Relaxed structures from a DFT study of Mg at the Σ13 (320)[001] symmetric tilt grain boundary in fcc Cu

They can include metastable forms and reference structures, such as a clean host or a free molecule. Learned potentials proposed many of the starting structures, and made any amorphous part.

A periodic cell (Cu149Mg), relaxed in r2SCAN with the first 24 atoms held:
150
Lattice="5.3635 6.4461 0 -5.3635 6.4461 0 0 0 25.2424" pbc="T T T"
Cu -1.787 2.502 0
Cu 1.788 2.502 0
Cu -3.575 6.273 0
Cu 0 6.273 0
Cu 3.576 6.273 0
Cu 0 8.948 0
Cu -1.787 4.928 1.133
Cu 1.788 4.928 1.133
Cu 0 11.374 1.133
Cu 0 1.008 1.271
Cu -1.787 7.453 1.271
Cu 1.788 7.454 1.271
Cu 0 3.432 1.736
Cu -1.787 9.878 1.736
Cu 1.788 9.878 1.736
Cu 0 3.432 23.506
Cu -1.787 9.878 23.506
Cu 1.788 9.878 23.506
Cu 0 1.008 23.971
Cu -1.787 7.453 23.971
Cu 1.788 7.454 23.971
Cu -1.787 4.928 24.109
Cu 1.788 4.928 24.109
Cu 0 11.374 24.109
Cu -3.576 5.956 2.449
Cu 0 5.958 2.447
Cu 3.575 5.958 2.447
Cu -3.576 8.456 2.712
Cu -0.001 8.457 2.714
Cu 3.576 8.457 2.714
Cu -1.787 4.437 3.435
Cu 1.788 4.438 3.435
Cu -0.001 10.883 3.435
Cu 0.001 0.521 3.812
Cu -1.789 6.967 3.812
Cu 1.788 6.969 3.811
Cu 0.002 2.972 4.278
Cu -1.79 9.418 4.278
Cu 1.787 9.419 4.276
Cu -3.575 5.456 4.881
Cu 0.001 5.46 4.877
Cu 3.577 5.46 4.877
Cu -3.576 7.953 5.256
Cu -0.003 7.955 5.256
Cu 3.578 7.956 5.256
Cu -1.784 3.969 5.847
Cu 1.788 3.972 5.849
Cu -0.003 10.415 5.847
Cu 0.001 0.011 6.307
Cu -1.788 6.457 6.307
Cu 1.788 6.464 6.303
Cu 1.788 8.949 6.746
Cu 0.006 2.501 6.755
Cu -1.794 8.947 6.755
Cu 0.005 4.969 7.345
Cu 3.571 4.969 7.346
Cu -3.575 4.957 7.353
Cu -3.576 7.452 7.736
Cu -0.007 7.464 7.734
Cu 3.581 7.464 7.734
Cu -1.776 3.501 8.307
Cu 1.788 3.498 8.322
Cu -0.011 9.947 8.307
Cu -1.79 5.944 8.803
Cu 1.788 5.974 8.793
Cu 0.003 12.39 8.802
Cu 0.012 2.029 9.181
Cu -1.801 8.476 9.181
Cu 1.788 8.486 9.167
Cu -3.575 4.445 9.905
Cu 0.048 4.49 9.87
Cu 3.527 4.49 9.871
Cu -3.576 6.955 10.179
Cu 0.008 6.96 10.177
Cu 3.568 6.959 10.177
Cu -1.702 3.093 10.784
Cu -0.086 9.539 10.784
Cu 1.787 3 10.896
Cu -1.79 5.465 11.342
Cu 0.003 11.91 11.343
Cu 1.787 5.431 11.366
Cu -0.039 1.522 11.501
Cu -1.75 7.97 11.501
Mg 1.788 8.138 11.637
Cu -0.034 3.895 12.626
Cu -3.575 6.692 12.63
Cu -1.755 10.342 12.626
Cu 1.789 10.552 12.635
Cu -0.019 6.515 12.665
Cu 3.594 6.514 12.665
Cu -0.039 1.488 13.773
Cu -1.748 7.935 13.773
Cu 1.787 5.289 13.895
Cu -1.824 5.4 13.921
Cu 1.787 7.691 13.929
Cu 0.037 11.847 13.921
Cu -1.885 2.939 14.307
Cu 0.099 9.386 14.308
Cu 1.788 2.92 14.365
Cu -0.057 6.837 15.132
Cu 3.633 6.837 15.132
Cu -3.575 6.898 15.085
Cu -0.038 4.342 15.322
Cu 3.613 4.342 15.322
Cu -3.575 4.391 15.388
Cu -0.002 1.953 16.083
Cu -1.785 8.399 16.083
Cu 1.788 8.409 16.126
Cu 1.788 5.869 16.426
Cu -1.816 5.867 16.479
Cu 0.028 12.313 16.479
Cu -1.786 3.421 16.92
Cu 1.788 3.431 16.899
Cu -0.002 9.868 16.919
Cu -3.575 7.397 17.528
Cu -0.005 7.391 17.536
Cu 3.581 7.391 17.536
Cu -3.576 4.888 17.92
Cu 0.002 4.899 17.878
Cu 3.573 4.899 17.878
Cu 0.004 2.447 18.494
Cu -1.791 8.893 18.494
Cu 1.788 8.891 18.516
Cu 1.788 6.403 18.936
Cu -1.789 6.407 18.954
Cu 0.002 12.853 18.954
Cu -1.78 3.921 19.397
Cu 1.788 3.922 19.384
Cu -0.008 10.367 19.397
Cu -3.575 7.914 19.998
Cu -0.001 7.915 20
Cu 3.579 7.914 20
Cu -3.576 5.419 20.374
Cu 0.003 5.42 20.361
Cu 3.572 5.42 20.361
Cu 0.004 2.942 20.968
Cu -1.791 9.388 20.968
Cu 1.788 9.391 20.974
Cu 0 0.495 21.437
Cu -1.787 6.941 21.437
Cu 1.788 6.942 21.431
Cu -1.784 4.416 21.808
Cu 1.788 4.416 21.805
Cu -0.004 10.862 21.808
Cu -3.575 8.443 22.534
Cu 0 8.443 22.533
Cu 3.576 8.444 22.533
Cu -3.576 5.945 22.796
Cu 0.002 5.946 22.793
Cu 3.574 5.946 22.793

A slab (Cu149Mg), relaxed in r2SCAN with the first 24 atoms held:
150
Lattice="5.3635 6.4461 0 -5.3635 6.4461 0 0 0 37.28" pbc="T T F"
Cu 0.001 3.443 16.398
Cu -1.787 9.889 16.398
Cu 1.788 9.889 16.398
Cu 0.001 1.024 16.873
Cu -1.787 7.47 16.873
Cu 1.788 7.47 16.873
Cu -1.787 4.942 17.011
Cu 1.788 4.942 17.011
Cu 0.001 11.388 17.011
Cu -1.787 2.52 18.138
Cu 1.788 2.519 18.138
Cu -3.575 6.287 18.144
Cu 0.001 6.287 18.144
Cu 3.576 6.287 18.144
Cu 0.001 8.966 18.138
Cu -1.787 4.937 19.281
Cu 1.788 4.937 19.281
Cu 0.001 11.383 19.281
Cu 0.001 1.023 19.424
Cu -1.787 7.469 19.424
Cu 1.788 7.469 19.424
Cu 0.001 3.444 19.907
Cu -1.787 9.89 19.907
Cu 1.788 9.89 19.907
Cu 0.002 1.496 6.509
Cu -1.786 7.943 6.509
Cu 1.79 7.943 6.509
Cu -1.786 5.475 6.939
Cu 1.79 5.475 6.939
Cu 0.002 11.921 6.939
Cu -1.786 2.986 7.359
Cu 1.79 2.986 7.359
Cu 0.002 9.432 7.359
Cu -3.573 6.944 7.829
Cu 0.002 6.944 7.829
Cu 3.578 6.944 7.829
Cu -3.574 4.456 8.281
Cu 0.002 4.456 8.282
Cu 3.578 4.456 8.281
Cu 0.002 2.006 8.866
Cu -1.786 8.452 8.866
Cu 1.79 8.452 8.866
Cu -1.786 5.961 9.347
Cu 1.79 5.961 9.347
Cu 0.002 12.407 9.347
Cu -1.786 3.485 9.824
Cu 1.789 3.485 9.824
Cu 0.002 9.931 9.824
Cu -3.574 7.449 10.347
Cu 0.001 7.449 10.347
Cu 3.577 7.449 10.346
Cu -3.574 4.963 10.796
Cu 0.001 4.963 10.797
Cu 3.577 4.963 10.797
Cu 0.001 2.487 11.333
Cu -1.787 8.933 11.333
Cu 1.789 8.933 11.333
Cu 0.001 0.013 11.824
Cu -1.787 6.459 11.824
Cu 1.789 6.459 11.824
Cu -1.787 3.963 12.284
Cu 1.789 3.963 12.284
Cu 0.001 10.409 12.284
Cu -3.575 7.951 12.85
Cu 0.001 7.951 12.85
Cu 3.577 7.951 12.849
Cu -3.574 5.461 13.258
Cu 0.001 5.461 13.259
Cu 3.577 5.461 13.259
Cu 0.001 2.972 13.833
Cu -1.787 9.418 13.833
Cu 1.789 9.418 13.834
Cu 0.001 0.527 14.32
Cu -1.787 6.973 14.32
Cu 1.789 6.973 14.32
Cu -1.786 4.44 14.703
Cu 1.789 4.44 14.703
Cu 0.001 10.886 14.703
Cu -3.575 8.463 15.411
Cu 0 8.463 15.41
Cu 3.576 8.463 15.41
Cu -3.575 5.967 15.691
Cu 0.001 5.968 15.691
Cu 3.576 5.968 15.691
Cu -3.575 5.969 20.594
Cu 0.001 5.969 20.596
Cu 3.576 5.969 20.596
Cu -3.575 8.464 20.881
Cu 0 8.464 20.882
Cu 3.576 8.464 20.882
Cu -1.786 4.443 21.593
Cu 1.789 4.443 21.594
Cu 0 10.889 21.593
Cu 0.001 0.528 21.974
Cu -1.787 6.975 21.974
Cu 1.789 6.975 21.974
Cu 0.002 2.975 22.46
Cu -1.788 9.421 22.46
Cu 1.789 9.421 22.458
Cu -3.574 5.466 23.023
Cu 0.002 5.465 23.028
Cu 3.577 5.465 23.028
Cu -3.574 7.956 23.44
Cu 0.001 7.955 23.44
Cu 3.579 7.955 23.44
Cu -1.785 3.967 24.016
Cu 1.79 3.968 24.02
Cu 0 10.413 24.016
Cu 0.003 0.016 24.472
Cu -1.787 6.462 24.472
Cu 1.789 6.463 24.472
Cu 0.002 2.492 24.961
Cu -1.786 8.938 24.961
Cu 1.789 8.936 24.953
Cu -3.574 4.967 25.481
Cu 0 4.969 25.491
Cu 3.579 4.969 25.49
Cu -3.574 7.46 25.938
Cu 0 7.457 25.94
Cu 3.579 7.457 25.94
Cu -1.792 3.484 26.482
Cu 1.79 3.481 26.494
Cu 0.008 9.931 26.482
Cu -1.794 5.965 26.959
Cu 1.79 5.961 26.957
Cu 0.011 12.411 26.959
Cu 0 2.01 27.439
Cu -1.783 8.457 27.439
Cu 1.79 8.456 27.426
Cu -3.573 4.484 27.977
Cu -0.009 4.475 27.954
Cu 3.589 4.475 27.954
Cu -3.573 6.994 28.406
Cu 0.002 6.968 28.4
Cu 3.578 6.968 28.399
Cu -1.82 2.99 28.987
Cu 1.791 2.973 29.031
Cu 0.038 9.436 28.987
Cu 1.791 5.429 29.466
Cu -1.809 5.502 29.477
Cu 0.027 11.949 29.477
Cu -0.048 1.547 29.91
Cu 1.79 7.894 29.874
Cu -1.734 7.993 29.91
Cu -0.048 4.007 30.354
Cu -1.733 10.453 30.354
Cu 0.007 6.47 30.774
Cu 3.574 6.47 30.774
Cu -3.573 6.646 30.774
Mg 1.792 10.403 30.754

A slab (Cu149Mg), relaxed in r2SCAN with the first 24 atoms held:
150
Lattice="5.3635 6.4461 0 -5.3635 6.4461 0 0 0 37.28" pbc="T T F"
Cu 0.001 3.443 16.398
Cu -1.787 9.889 16.398
Cu 1.788 9.889 16.398
Cu 0.001 1.024 16.873
Cu -1.787 7.47 16.873
Cu 1.788 7.47 16.873
Cu -1.787 4.942 17.011
Cu 1.788 4.942 17.011
Cu 0.001 11.388 17.011
Cu -1.787 2.52 18.138
Cu 1.788 2.519 18.138
Cu -3.575 6.287 18.144
Cu 0.001 6.287 18.144
Cu 3.576 6.287 18.144
Cu 0.001 8.966 18.138
Cu -1.787 4.937 19.281
Cu 1.788 4.937 19.281
Cu 0.001 11.383 19.281
Cu 0.001 1.023 19.424
Cu -1.787 7.469 19.424
Cu 1.788 7.469 19.424
Cu 0.001 3.444 19.907
Cu -1.787 9.89 19.907
Cu 1.788 9.89 19.907
Cu 0.002 1.497 6.509
Cu -1.785 7.943 6.509
Cu 1.79 7.943 6.508
Cu -1.786 5.475 6.938
Cu 1.79 5.475 6.938
Cu 0.002 11.921 6.939
Cu -1.786 2.987 7.359
Cu 1.79 2.987 7.359
Cu 0.002 9.433 7.359
Cu -3.573 6.945 7.828
Cu 0.002 6.944 7.828
Cu 3.577 6.945 7.828
Cu -3.574 4.457 8.281
Cu 0.002 4.456 8.281
Cu 3.578 4.456 8.281
Cu 0.002 2.006 8.865
Cu -1.786 8.452 8.865
Cu 1.79 8.452 8.865
Cu -1.786 5.962 9.346
Cu 1.79 5.962 9.346
Cu 0.002 12.408 9.346
Cu -1.786 3.485 9.824
Cu 1.789 3.485 9.824
Cu 0.002 9.931 9.824
Cu -3.574 7.45 10.346
Cu 0.001 7.449 10.346
Cu 3.577 7.45 10.346
Cu -3.574 4.963 10.797
Cu 0.001 4.963 10.796
Cu 3.577 4.963 10.797
Cu 0.001 2.487 11.332
Cu -1.787 8.933 11.332
Cu 1.789 8.933 11.332
Cu 0.001 0.013 11.823
Cu -1.787 6.459 11.824
Cu 1.789 6.459 11.824
Cu -1.787 3.963 12.284
Cu 1.789 3.963 12.284
Cu 0.001 10.409 12.284
Cu -3.575 7.951 12.849
Cu 0.001 7.951 12.849
Cu 3.577 7.951 12.85
Cu -3.575 5.461 13.259
Cu 0.001 5.461 13.258
Cu 3.577 5.461 13.259
Cu 0.001 2.972 13.833
Cu -1.787 9.418 13.833
Cu 1.789 9.418 13.833
Cu 0.001 0.527 14.32
Cu -1.787 6.973 14.32
Cu 1.789 6.973 14.32
Cu -1.786 4.44 14.703
Cu 1.789 4.44 14.703
Cu 0.001 10.886 14.703
Cu -3.575 8.464 15.41
Cu 0 8.463 15.409
Cu 3.576 8.463 15.411
Cu -3.575 5.968 15.691
Cu 0.001 5.967 15.69
Cu 3.576 5.967 15.691
Cu -3.575 5.969 20.596
Cu 0 5.969 20.594
Cu 3.576 5.969 20.596
Cu -3.574 8.464 20.882
Cu 0 8.464 20.88
Cu 3.575 8.464 20.882
Cu -1.788 4.442 21.592
Cu 1.79 4.442 21.592
Cu 0.001 10.889 21.594
Cu 0.001 0.528 21.973
Cu -1.786 6.973 21.976
Cu 1.788 6.973 21.976
Cu 0.001 2.974 22.458
Cu -1.785 9.42 22.46
Cu 1.787 9.42 22.46
Cu -3.574 5.465 23.029
Cu 0.001 5.464 23.024
Cu 3.577 5.465 23.029
Cu -3.573 7.954 23.441
Cu 0.002 7.954 23.44
Cu 3.576 7.954 23.441
Cu -1.788 3.966 24.012
Cu 1.791 3.966 24.012
Cu 0.001 10.414 24.02
Cu 0.001 0.016 24.47
Cu -1.786 6.461 24.477
Cu 1.788 6.461 24.477
Cu 0.001 2.49 24.954
Cu -1.785 8.935 24.961
Cu 1.787 8.935 24.961
Cu -3.573 4.967 25.491
Cu 0.001 4.969 25.481
Cu 3.575 4.967 25.491
Cu -3.575 7.456 25.942
Cu 0.001 7.455 25.945
Cu 3.578 7.456 25.942
Cu -1.786 3.484 26.476
Cu 1.789 3.484 26.476
Cu 0.001 9.923 26.492
Cu -1.785 5.969 26.968
Cu 1.788 5.969 26.968
Cu 0.002 12.404 26.953
Cu 0.002 2.008 27.433
Cu -1.785 8.452 27.438
Cu 1.789 8.452 27.438
Cu 0.002 4.497 27.942
Cu -3.576 4.471 27.958
Cu 3.58 4.471 27.958
Cu -3.586 6.965 28.408
Cu 3.591 6.965 28.408
Cu 0.002 6.982 28.451
Cu -1.764 2.991 28.971
Cu 1.769 2.99 28.971
Cu 0.003 9.413 29.04
Cu -1.762 5.474 29.481
Cu 1.767 5.473 29.481
Cu 0.003 11.894 29.482
Cu 0.002 1.487 29.912
Cu -1.845 7.983 29.886
Cu 1.85 7.983 29.886
Cu 0.003 3.958 30.34
Cu -1.817 10.439 30.362
Cu 1.822 10.439 30.362
Cu -3.554 6.464 30.778
Cu 3.559 6.464 30.778
Mg 0.002 6.583 31.121

A slab (Cu150Mg), relaxed in r2SCAN with the first 24 atoms held:
151
Lattice="5.3635 6.4461 0 -5.3635 6.4461 0 0 0 37.28" pbc="T T F"
Cu 0.001 3.443 16.398
Cu -1.787 9.889 16.398
Cu 1.788 9.889 16.398
Cu 0.001 1.024 16.873
Cu -1.787 7.47 16.873
Cu 1.788 7.47 16.873
Cu -1.787 4.942 17.011
Cu 1.788 4.942 17.011
Cu 0.001 11.388 17.011
Cu -1.787 2.52 18.138
Cu 1.788 2.519 18.138
Cu -3.575 6.287 18.144
Cu 0.001 6.287 18.144
Cu 3.576 6.287 18.144
Cu 0.001 8.966 18.138
Cu -1.787 4.937 19.281
Cu 1.788 4.937 19.281
Cu 0.001 11.383 19.281
Cu 0.001 1.023 19.424
Cu -1.787 7.469 19.424
Cu 1.788 7.469 19.424
Cu 0.001 3.444 19.907
Cu -1.787 9.89 19.907
Cu 1.788 9.89 19.907
Mg -1.785 10.522 5.692
Cu 0.021 1.483 6.484
Cu 1.772 7.929 6.484
Cu -1.785 7.957 6.491
Cu -1.786 5.481 6.939
Cu 1.724 5.486 6.933
Cu 0.069 11.932 6.933
Cu -1.785 2.972 7.346
Cu 1.766 3.001 7.317
Cu 0.026 9.447 7.318
Cu 3.578 6.929 7.779
Cu -3.554 6.963 7.846
Cu -0.017 6.963 7.845
Cu -3.551 4.455 8.295
Cu -0.02 4.455 8.295
Cu 3.578 4.483 8.309
Cu -0.002 1.997 8.85
Cu 1.795 8.443 8.85
Cu -1.786 8.465 8.886
Cu -1.786 5.97 9.352
Cu 1.782 5.965 9.355
Cu 0.01 12.411 9.355
Cu -1.786 3.478 9.824
Cu 1.782 3.486 9.809
Cu 0.009 9.933 9.809
Cu 3.577 7.441 10.332
Cu -3.577 7.455 10.35
Cu 0.004 7.455 10.351
Cu -3.569 4.965 10.8
Cu -0.003 4.965 10.801
Cu 3.577 4.961 10.8
Cu -0.001 2.486 11.325
Cu -1.787 8.936 11.345
Cu 1.792 8.932 11.325
Cu 0 0.011 11.83
Cu -1.786 6.465 11.825
Cu 1.79 6.457 11.829
Cu -1.787 3.964 12.285
Cu 1.786 3.963 12.277
Cu 0.004 10.409 12.277
Cu -3.578 7.953 12.85
Cu 0.005 7.952 12.85
Cu 3.577 7.951 12.842
Cu -3.572 5.461 13.261
Cu 0 5.461 13.261
Cu 3.577 5.46 13.262
Cu -0.001 2.972 13.831
Cu -1.786 9.42 13.841
Cu 1.791 9.418 13.831
Cu -0.001 0.528 14.322
Cu -1.787 6.975 14.32
Cu 1.79 6.973 14.322
Cu -1.787 4.441 14.705
Cu 1.787 4.441 14.701
Cu 0.003 10.887 14.701
Cu -3.576 8.464 15.409
Cu 0.001 8.464 15.409
Cu 3.576 8.464 15.409
Cu -3.575 5.969 15.692
Cu 0 5.968 15.692
Cu 3.576 5.967 15.693
Cu -3.575 5.969 20.596
Cu 0 5.968 20.596
Cu 3.576 5.969 20.595
Cu -3.575 8.464 20.884
Cu 0.001 8.464 20.885
Cu 3.576 8.464 20.883
Cu -1.787 4.443 21.593
Cu 1.789 4.444 21.594
Cu 0.001 10.89 21.594
Cu 0.001 0.529 21.972
Cu -1.787 6.975 21.972
Cu 1.789 6.975 21.972
Cu 0.001 2.975 22.46
Cu -1.787 9.421 22.459
Cu 1.789 9.421 22.459
Cu -3.574 5.465 23.027
Cu 0.001 5.465 23.028
Cu 3.577 5.465 23.027
Cu -3.574 7.954 23.444
Cu 0.001 7.954 23.445
Cu 3.577 7.955 23.444
Cu -1.787 3.967 24.016
Cu 1.789 3.967 24.017
Cu 0.001 10.414 24.017
Cu 0.001 0.017 24.469
Cu -1.787 6.463 24.469
Cu 1.789 6.463 24.469
Cu 0.001 2.49 24.96
Cu -1.787 8.936 24.959
Cu 1.789 8.936 24.96
Cu -3.575 4.968 25.487
Cu 0.001 4.969 25.487
Cu 3.577 4.968 25.486
Cu -3.575 7.457 25.947
Cu 0.001 7.457 25.946
Cu 3.577 7.457 25.947
Cu -1.787 3.481 26.483
Cu 1.789 3.482 26.484
Cu 0.001 9.927 26.483
Cu -1.787 5.966 26.953
Cu 1.79 5.966 26.953
Cu 0.001 12.412 26.953
Cu 0.002 2.008 27.443
Cu -1.786 8.454 27.442
Cu 1.79 8.454 27.442
Cu -3.574 4.478 27.951
Cu 0.002 4.478 27.951
Cu 3.578 4.479 27.951
Cu -3.574 6.976 28.417
Cu 0.002 6.976 28.416
Cu 3.578 6.976 28.417
Cu -1.786 2.979 28.999
Cu 1.79 2.979 29
Cu 0.002 9.425 29
Cu -1.786 5.465 29.464
Cu 1.79 5.465 29.464
Cu 0.002 11.911 29.464
Cu 0.002 1.513 29.916
Cu -1.786 7.959 29.916
Cu 1.79 7.959 29.916
Cu 0.002 3.995 30.353
Cu -1.785 10.44 30.354
Cu 1.79 10.441 30.354
Cu -3.574 6.474 30.773
Cu 0.002 6.474 30.772
Cu 3.578 6.473 30.773
